Relaxed structures from a DFT study of the reaction PH3(g) + Cl* → PH2* + HCl(g) (exchange with a surface group; the two bonds swap partners) at a surface Si atom on Cl-covered Si(110)

They can include metastable forms and reference structures, such as a clean host or a free molecule. Learned potentials proposed many of the starting structures, and made any amorphous part.

A slab (Cl12H15PSi60), relaxed in r2SCAN+rVV10 with the first 24 atoms held:
88
Lattice="11.5311 0 0 0 10.8716 0 0 0 27.5" pbc="T T F"
H 0 0.499 6
H 3.844 0.499 6
H 7.687 0.499 6
H 1.922 3.578 6
H 5.766 3.578 6
H 9.609 3.578 6
H 0 5.934 6
H 3.844 5.934 6
H 7.687 5.934 6
H 1.922 9.014 6
H 5.766 9.014 6
H 9.609 9.014 6
Si 0 1.359 7.217
Si 3.844 1.359 7.217
Si 7.687 1.359 7.217
Si 1.922 2.718 7.217
Si 5.766 2.718 7.217
Si 9.609 2.718 7.217
Si 0 6.795 7.217
Si 3.844 6.795 7.217
Si 7.687 6.795 7.217
Si 1.922 8.154 7.217
Si 5.766 8.154 7.217
Si 9.609 8.154 7.217
Si 1.922 4.076 9.136
Si 5.766 4.076 9.135
Si 9.609 4.076 9.136
Si 0 5.433 9.124
Si 3.844 5.433 9.124
Si 7.688 5.433 9.124
Si 1.922 9.512 9.135
Si 5.766 9.512 9.136
Si 9.609 9.512 9.135
Si 0 10.869 9.124
Si 3.844 10.869 9.123
Si 7.688 10.869 9.123
Si 0 1.364 11.034
Si 3.844 1.363 11.032
Si 7.688 1.363 11.032
Si 0 6.799 11.033
Si 3.844 6.799 11.034
Si 7.688 6.799 11.034
Si 1.922 2.713 11.059
Si 5.766 2.713 11.057
Si 9.609 2.713 11.058
Si 1.922 8.148 11.058
Si 5.766 8.148 11.058
Si 9.61 8.149 11.058
Si 0 5.417 12.925
Si 3.844 5.418 12.927
Si 7.687 5.417 12.927
Si 0 10.854 12.927
Si 3.843 10.852 12.923
Si 7.688 10.852 12.924
Si 1.922 4.089 12.973
Si 5.766 4.089 12.97
Si 9.609 4.089 12.973
Si 1.922 9.524 12.972
Si 5.766 9.525 12.972
Si 9.61 9.524 12.973
Si 0.001 1.378 14.786
Si 3.843 1.376 14.781
Si 7.688 1.377 14.78
Si 1.923 2.672 14.84
Si 5.765 2.67 14.834
Si 9.609 2.671 14.84
Si 0.001 6.813 14.784
Si 3.844 6.814 14.787
Si 7.687 6.814 14.786
Si 1.922 8.108 14.839
Si 5.765 8.109 14.84
Si 9.61 8.107 14.84
Cl 0.002 0.456 16.611
Cl 3.844 0.455 16.607
Cl 7.687 0.453 16.606
Cl 0.002 5.886 16.607
Cl 3.844 5.893 16.613
Cl 7.684 5.893 16.613
Cl 1.929 3.347 16.777
Cl 5.762 3.348 16.77
Cl 9.603 3.348 16.777
Cl 1.92 8.789 16.774
Cl 5.765 8.789 16.777
Cl 9.61 8.788 16.775
H 5.871 10.784 19.285
H 6.893 1.684 19.48
P 5.618 1.187 19.853
H 6.067 0.786 21.139

A slab (Cl12H15PSi60), relaxed in r2SCAN+rVV10 with the first 24 atoms held:
88
Lattice="11.5311 0 0 0 10.8716 0 0 0 27.5" pbc="T T F"
H 0 0.499 6
H 3.844 0.499 6
H 7.687 0.499 6
H 1.922 3.578 6
H 5.766 3.578 6
H 9.609 3.578 6
H 0 5.934 6
H 3.844 5.934 6
H 7.687 5.934 6
H 1.922 9.014 6
H 5.766 9.014 6
H 9.609 9.014 6
Si 0 1.359 7.217
Si 3.844 1.359 7.217
Si 7.687 1.359 7.217
Si 1.922 2.718 7.217
Si 5.766 2.718 7.217
Si 9.609 2.718 7.217
Si 0 6.795 7.217
Si 3.844 6.795 7.217
Si 7.687 6.795 7.217
Si 1.922 8.154 7.217
Si 5.766 8.154 7.217
Si 9.609 8.154 7.217
Si 1.922 4.075 9.139
Si 5.766 4.075 9.138
Si 9.609 4.075 9.139
Si 0 5.432 9.12
Si 3.844 5.432 9.12
Si 7.688 5.432 9.121
Si 1.922 9.511 9.139
Si 5.766 9.511 9.139
Si 9.609 9.511 9.139
Si 0 10.868 9.121
Si 3.844 10.868 9.12
Si 7.687 10.867 9.119
Si 0 1.363 11.026
Si 3.844 1.363 11.025
Si 7.688 1.363 11.023
Si 0 6.799 11.025
Si 3.844 6.799 11.026
Si 7.688 6.799 11.027
Si 1.922 2.712 11.066
Si 5.766 2.712 11.065
Si 9.609 2.713 11.066
Si 1.922 8.148 11.065
Si 5.766 8.148 11.066
Si 9.61 8.148 11.066
Si 0 5.416 12.911
Si 3.844 5.416 12.912
Si 7.688 5.417 12.914
Si 3.844 10.85 12.91
Si 7.687 10.849 12.906
Si 0 10.851 12.913
Si 1.922 4.088 12.987
Si 5.766 4.088 12.984
Si 9.61 4.088 12.987
Si 1.922 9.522 12.987
Si 5.766 9.521 12.988
Si 9.61 9.522 12.987
Si 0 1.369 14.771
Si 3.843 1.369 14.766
Si 7.688 1.368 14.761
Si 0 6.805 14.77
Si 3.846 6.805 14.771
Si 7.686 6.806 14.773
Si 1.922 2.662 14.856
Si 5.766 2.66 14.85
Si 9.609 2.662 14.856
Si 1.923 8.096 14.858
Si 5.765 8.101 14.862
Si 9.609 8.098 14.858
Cl 3.846 0.369 16.549
Cl 7.686 0.361 16.541
Cl 0.001 0.371 16.556
Cl -0.001 5.8 16.551
Cl 3.847 5.803 16.554
Cl 7.686 5.808 16.559
Cl 1.926 3.272 16.819
Cl 5.77 3.269 16.814
Cl 9.602 3.27 16.819
Cl 1.923 8.71 16.818
Cl 5.763 8.716 16.82
Cl 9.612 8.709 16.82
H 6.829 1.593 19.489
H 4.77 1.656 19.524
P 5.774 0.681 19.754
H 5.806 0.928 21.152

A slab (Cl11H14PSi60), relaxed in r2SCAN+rVV10 with the first 24 atoms held:
86
Lattice="11.5311 0 0 0 10.8716 0 0 0 27.5" pbc="T T F"
H 0 0.499 6
H 3.844 0.499 6
H 7.687 0.499 6
H 1.922 3.578 6
H 5.766 3.578 6
H 9.609 3.578 6
H 0 5.934 6
H 3.844 5.934 6
H 7.687 5.934 6
H 1.922 9.014 6
H 5.766 9.014 6
H 9.609 9.014 6
Si 0 1.359 7.217
Si 3.844 1.359 7.217
Si 7.687 1.359 7.217
Si 1.922 2.718 7.217
Si 5.766 2.718 7.217
Si 9.609 2.718 7.217
Si 0 6.795 7.217
Si 3.844 6.795 7.217
Si 7.687 6.795 7.217
Si 1.922 8.154 7.217
Si 5.766 8.154 7.217
Si 9.609 8.154 7.217
Si 1.921 4.076 9.14
Si 5.765 4.072 9.149
Si 9.61 4.075 9.142
Si 0 5.434 9.117
Si 3.844 5.43 9.114
Si 7.686 5.43 9.117
Si 1.924 9.508 9.146
Si 5.765 9.509 9.141
Si 9.608 9.508 9.144
Si 0.001 10.864 9.117
Si 3.845 10.867 9.118
Si 7.687 10.865 9.111
Si 0.002 1.36 11.018
Si 3.846 1.363 11.02
Si 7.684 1.366 11.004
Si -0.001 6.806 11.018
Si 3.847 6.791 11.018
Si 7.683 6.794 11.022
Si 1.923 2.71 11.066
Si 5.766 2.716 11.088
Si 9.61 2.71 11.07
Si 1.928 8.148 11.082
Si 5.763 8.147 11.071
Si 9.603 8.15 11.081
Si 0.001 5.41 12.887
Si 3.857 5.395 12.891
Si 7.681 5.408 12.904
Si 0.002 10.842 12.896
Si 3.841 10.866 12.912
Si 7.674 10.864 12.884
Si 1.922 4.084 12.99
Si 5.773 4.055 13.046
Si 9.609 4.086 12.995
Si 1.929 9.517 13.017
Si 5.758 9.53 12.991
Si 9.6 9.535 13.004
Si 7.658 1.379 14.736
Si 3.86 6.784 14.739
Si 7.697 6.813 14.745
Si 11.529 6.787 14.743
Si 3.869 1.383 14.771
Si 11.529 1.353 14.75
Si 1.92 2.645 14.856
Si 9.599 2.641 14.857
Si 1.929 8.064 14.886
Si 5.768 8.095 14.861
Si 9.622 8.097 14.872
Si 5.764 2.711 15.004
Cl 7.782 0.174 16.396
Cl 3.767 0.246 16.476
Cl 0.013 0.273 16.489
Cl 3.911 5.667 16.467
Cl 7.687 5.748 16.492
Cl 11.49 5.702 16.478
Cl 1.855 3.215 16.84
Cl 9.556 3.182 16.848
Cl 5.743 8.639 16.848
Cl 1.917 8.577 16.881
Cl 9.659 8.591 16.873
P 5.833 3.233 17.232
H 4.44 3.034 17.397
H 6.108 1.865 17.501
